Relaxed point defects in Sb2O5 (C2/c)

Each is one defect in a periodic cell, named by the atoms that it adds and removes. Nearby atoms may have rearranged, and its site needn't be the most stable one. Unless it was free, the lattice is the bulk crystal's, which may come from another functional.

One interstitial Sb atom (O60Sb25, charge +2, atomic moments summing to 0.9 μB), loosely relaxed in r2SCAN:
85
Lattice="-9.7285 0 -0.0524 -2.0791 7.8061 -6.9062 -2.0791 -7.8061 -6.9062" pbc="T T T"
Sb -6.467 -0.041 -13.035
O -12.284 1.014 -12.852
O -4.826 -0.542 -12.147
O -9.612 1.83 -12.056
O -12.05 -1.754 -11.322
O -7.125 0.899 -11.343
Sb -8.261 -2.527 -11.204
Sb -13.023 -0.03 -11.155
Sb -8.129 2.649 -11.144
O -4.349 -3.566 -10.558
O -9.193 -0.914 -10.609
O -4.254 1.65 -10.547
O -6.791 -1.726 -10.181
O -6.695 3.543 -10.167
O -11.618 0.867 -10.127
Sb -7.733 -0.137 -9.553
Sb -2.898 -2.782 -9.502
Sb -12.527 2.466 -9.483
O -8.844 -3.539 -9.433
O -3.904 -0.988 -9.407
O -8.69 1.656 -9.425
O -3.83 4.234 -9.445
O -6.22 0.68 -8.706
O -10.998 3.292 -8.721
O -6.401 -4.472 -8.641
O -11.168 -1.993 -8.583
O -8.584 -6.153 -7.881
Sb -4.914 -5.35 -7.873
O -8.585 -0.926 -7.874
O -8.559 4.282 -7.885
O -3.723 -3.648 -7.803
Sb -4.763 -0.095 -7.751
O -3.712 1.644 -7.845
Sb -4.748 5.04 -7.785
Sb -9.586 -2.661 -7.75
Sb -9.531 2.503 -7.748
O -5.772 -1.704 -7.222
O -10.539 0.934 -7.166
O -5.724 3.463 -7.19
O -10.586 6.117 -7.165
O -5.8 -6.918 -7.144
O -10.523 -4.356 -7.096
O -3.396 -6.32 -6.994
O -8.142 -3.503 -6.715
O -3.359 -0.951 -6.701
O -8.117 1.676 -6.682
O -3.318 4.238 -6.711
O -8.209 6.928 -6.647
Sb -8.917 -5.162 -6.129
Sb -4.385 -2.487 -6.115
Sb -9.119 0.112 -6.089
Sb -4.309 2.672 -6.083
Sb -9.144 5.282 -6.129
O -5.18 -4.378 -5.957
O -10.109 -1.683 -5.973
O -5.312 0.904 -5.99
O -10.153 3.524 -6.023
O -5.344 6.042 -5.995
Sb -2.293 -5.114 -5.68
O -2.725 -3.085 -5.185
O -7.633 -0.726 -5.213
O -2.797 1.896 -5.203
O -7.665 4.494 -5.209
O -10.034 -4.332 -4.508
O -5.131 -1.68 -4.425
O -9.994 0.92 -4.425
Sb -11.016 2.677 -4.376
O -5.185 3.513 -4.426
Sb -6.149 0.08 -4.31
Sb -10.855 -2.43 -4.237
O -7.051 -3.563 -3.736
O -7.185 1.631 -3.715
O -2.191 -0.924 -3.627
O -4.738 0.948 -3.256
O -9.588 3.45 -3.258
O -9.473 -1.608 -3.164
Sb -5.653 -2.697 -2.655
Sb -5.771 2.508 -2.71
Sb -0.807 -0.036 -2.563
O -1.908 1.666 -2.572
O -6.669 -0.941 -2.533
O -4.152 -1.925 -1.757
O -9.03 0.742 -1.705
O -1.681 -0.981 -0.938
Sb -7.528 -0.126 -0.882

Sb in place of one O atom (O59Sb25, charge +1), loosely relaxed in r2SCAN:
84
Lattice="-9.7285 0 -0.0524 -2.0791 7.8061 -6.9062 -2.0791 -7.8061 -6.9062" pbc="T T T"
Sb -6.402 -0.007 -13.033
O -12.288 0.922 -12.87
O -4.86 -0.646 -12.09
O -9.735 1.818 -12.128
O -7.162 0.925 -11.372
O -12.033 -1.706 -11.343
Sb -8.259 2.658 -11.273
Sb -8.242 -2.492 -11.2
Sb -13.04 -0.006 -11.211
O -4.327 -3.521 -10.654
O -9.184 -0.873 -10.646
O -4.306 1.665 -10.61
O -6.685 3.567 -10.402
O -6.786 -1.687 -10.17
O -11.697 0.842 -10.075
Sb -7.738 -0.095 -9.575
Sb -2.918 -2.748 -9.53
O -3.932 -0.963 -9.45
O -8.683 1.716 -9.479
Sb -12.485 2.523 -9.505
O -8.847 -3.483 -9.411
O -3.88 4.186 -9.357
O -6.22 0.735 -8.737
O -10.992 3.351 -8.681
O -6.363 -4.462 -8.649
O -11.168 -1.955 -8.636
O -8.688 -6.09 -7.857
O -3.758 -3.611 -7.924
O -8.569 -0.9 -7.919
O -3.739 1.74 -7.881
O -8.505 4.322 -7.924
Sb -4.864 -5.283 -7.826
Sb -4.743 -0.011 -7.782
Sb -9.497 2.573 -7.785
Sb -9.64 -2.64 -7.714
Sb -4.711 5.056 -7.75
O -5.662 -6.965 -7.266
O -5.678 -1.603 -7.158
O -10.51 1.017 -7.217
O -10.573 6.117 -7.16
O -5.722 3.521 -7.118
O -10.681 -4.215 -6.95
O -3.271 -0.737 -6.764
O -8.224 -3.539 -6.708
O -8.076 1.723 -6.748
O -8.174 6.932 -6.693
O -3.333 -6.13 -6.637
O -3.3 4.281 -6.631
Sb -9.099 0.173 -6.152
Sb -9.14 -5.136 -6.068
Sb -4.222 -2.317 -6.07
O -10.101 -1.528 -6.067
Sb -9.114 5.317 -6.132
O -5.359 -4.487 -6.041
O -5.306 0.974 -5.968
Sb -4.295 2.712 -6.042
O -10.093 3.553 -6.037
O -5.327 6.097 -5.994
O -7.642 -0.632 -5.214
O -2.776 1.914 -5.184
O -7.64 4.526 -5.212
Sb -2.852 -4.751 -5.126
O -9.976 0.97 -4.462
O -9.911 -4.472 -4.372
O -5.185 -1.527 -4.363
Sb -10.982 2.711 -4.382
O -5.181 3.554 -4.388
Sb -1.316 -2.344 -4.317
Sb -6.186 0.176 -4.279
O -7.056 -3.537 -3.717
O -7.204 1.728 -3.683
O -2.276 -0.759 -3.625
O -9.598 -1.617 -3.275
O -9.559 3.519 -3.304
O -4.771 1.014 -3.214
Sb -5.643 -2.632 -2.716
Sb -0.81 -0.026 -2.604
Sb -5.782 2.57 -2.638
O -6.715 -0.899 -2.508
O -1.808 1.732 -2.491
O -4.107 -1.963 -1.804
O -9.067 0.723 -1.695
O -1.62 -0.966 -0.927
Sb -7.547 -0.094 -0.849

Sb in place of one O atom (O59Sb25, charge -1), loosely relaxed in r2SCAN:
84
Lattice="-9.7285 0 -0.0524 -2.0791 7.8061 -6.9062 -2.0791 -7.8061 -6.9062" pbc="T T T"
Sb -6.311 0.145 -12.999
O -12.283 0.901 -12.927
O -9.802 1.725 -12.256
O -4.848 -0.741 -12.093
Sb -8.116 -2.509 -11.266
O -12.048 -1.641 -11.332
O -7.256 0.919 -11.347
Sb -8.457 2.576 -11.291
Sb -3.379 0.091 -11.188
O -4.548 1.611 -10.93
O -4.305 -3.463 -10.608
O -9.132 -0.956 -10.643
O -6.722 -1.685 -10.155
O -11.692 0.85 -10.154
Sb -5.093 3.371 -10.234
O -7.051 3.328 -10.149
Sb -7.724 -0.122 -9.567
O -8.766 -3.491 -9.464
Sb -2.909 -2.663 -9.492
O -3.92 -0.91 -9.406
O -8.79 1.59 -9.437
Sb -12.201 2.604 -9.447
O -6.276 -4.51 -8.68
O -6.196 0.713 -8.717
O -10.636 3.377 -8.69
O -11.137 -1.864 -8.647
O -8.624 -6.109 -7.899
O -3.85 -3.513 -7.857
O -8.599 -0.901 -7.893
Sb -4.807 -5.304 -7.754
Sb -9.609 -2.664 -7.791
O -8.416 4.318 -7.809
Sb -4.744 -0.099 -7.7
O -3.663 1.508 -7.712
Sb -9.322 2.539 -7.656
Sb -4.439 5.088 -7.748
O -5.711 -6.918 -7.175
O -10.641 -4.209 -7.177
O -5.858 -1.634 -7.213
O -10.534 6.095 -7.177
O -10.47 1.049 -7.122
O -5.567 3.511 -7.092
O -8.193 -3.542 -6.773
O -7.973 1.602 -6.667
O -8.145 6.931 -6.739
O -3.386 -5.964 -6.586
O -3.402 -1.07 -6.642
O -3.11 4.14 -6.502
Sb -9.21 -5.119 -6.18
Sb -4.529 -2.559 -6.127
Sb -9.123 0.112 -6.073
Sb -4.196 2.619 -6.058
Sb -9.087 5.359 -6.075
O -5.543 -4.322 -6.013
O -10.128 -1.604 -6.011
O -10.004 3.552 -5.956
O -5.188 6.131 -6.025
O -5.3 0.889 -5.92
O -7.657 -0.698 -5.172
O -7.58 4.552 -5.217
O -3.182 -3.399 -5.067
O -2.739 1.842 -5.052
O -9.703 -4.425 -4.477
O -5.272 -1.662 -4.452
O -9.886 1.046 -4.418
O -5.098 3.518 -4.391
Sb -6.173 0.137 -4.288
Sb -10.97 2.758 -4.331
Sb -10.838 -2.353 -4.238
O -7.146 -3.52 -3.789
O -2.117 -0.71 -3.677
O -7.136 1.738 -3.74
O -4.759 0.922 -3.19
O -9.555 3.591 -3.236
O -9.44 -1.494 -3.138
Sb -5.82 -2.624 -2.662
Sb -5.714 2.545 -2.661
Sb -10.475 0.07 -2.606
O -6.764 -0.868 -2.533
O -1.771 1.801 -2.477
O -4.12 -2.223 -2.029
O -8.959 0.854 -1.73
O -1.465 -0.648 -0.863
Sb -7.551 -0.076 -0.843

Sb in place of one O atom (O59Sb25, charge +2, atomic moments summing to 0.8 μB), loosely relaxed in r2SCAN:
84
Lattice="-9.7285 0 -0.0524 -2.0791 7.8061 -6.9062 -2.0791 -7.8061 -6.9062" pbc="T T T"
Sb -6.401 -0.007 -13.053
O -12.316 0.933 -12.889
O -9.804 1.826 -12.161
O -4.875 -0.647 -12.086
O -7.119 1.001 -11.365
O -12.03 -1.712 -11.346
Sb -8.376 2.654 -11.251
Sb -8.228 -2.488 -11.203
Sb -13.034 -0.018 -11.23
O -9.156 -0.844 -10.678
O -4.321 -3.525 -10.605
O -4.319 1.612 -10.532
O -6.765 3.5 -10.317
O -6.776 -1.668 -10.17
O -11.673 0.882 -10.145
Sb -7.736 -0.088 -9.565
Sb -2.892 -2.742 -9.514
O -3.907 -0.951 -9.452
O -8.735 1.701 -9.477
Sb -12.493 2.511 -9.501
O -8.808 -3.483 -9.43
O -3.916 4.186 -9.434
O -11.125 -1.922 -8.677
O -6.238 0.746 -8.708
O -10.999 3.352 -8.7
O -6.345 -4.47 -8.603
O -8.705 -6.096 -7.887
O -3.725 -3.585 -7.878
O -8.571 -0.901 -7.91
O -3.734 1.753 -7.883
O -8.523 4.319 -7.929
Sb -4.817 -5.264 -7.804
Sb -4.734 -0.003 -7.796
Sb -9.521 2.57 -7.762
Sb -4.737 5.062 -7.769
Sb -9.614 -2.647 -7.75
O -5.665 -6.926 -7.242
O -10.526 1.001 -7.209
O -10.582 6.115 -7.152
O -5.602 -1.607 -7.123
O -5.724 3.52 -7.13
O -10.681 -4.17 -7.02
O -3.213 -0.675 -6.793
O -8.212 -3.545 -6.708
O -8.094 1.719 -6.742
O -3.295 4.284 -6.699
O -8.182 6.938 -6.716
O -3.327 -6.117 -6.583
Sb -9.201 -5.126 -6.141
Sb -9.11 0.163 -6.146
Sb -4.286 2.725 -6.05
Sb -9.108 5.321 -6.134
Sb -4.095 -2.243 -6.044
O -10.105 -1.577 -6.049
O -5.288 0.977 -5.981
O -10.1 3.557 -6.026
O -5.323 6.1 -6.007
O -5.258 -4.477 -5.934
O -7.645 -0.637 -5.219
O -2.766 1.936 -5.188
O -7.63 4.537 -5.215
Sb -3.183 -4.862 -4.869
O -9.993 0.949 -4.456
O -9.937 -4.391 -4.394
Sb -10.89 -2.454 -4.358
O -5.183 -1.54 -4.368
Sb -10.979 2.715 -4.362
O -5.143 3.568 -4.393
Sb -6.176 0.182 -4.302
O -7.093 -3.505 -3.727
O -2.237 -0.9 -3.695
O -7.171 1.745 -3.708
O -9.55 3.509 -3.286
O -9.541 -1.646 -3.241
O -4.749 0.997 -3.226
Sb -5.688 -2.608 -2.708
Sb -0.819 -0.056 -2.634
Sb -5.741 2.561 -2.646
O -6.73 -0.886 -2.524
O -1.822 1.697 -2.492
O -4.126 -1.964 -1.827
O -9.092 0.705 -1.713
O -1.649 -0.961 -0.966
Sb -7.569 -0.097 -0.863
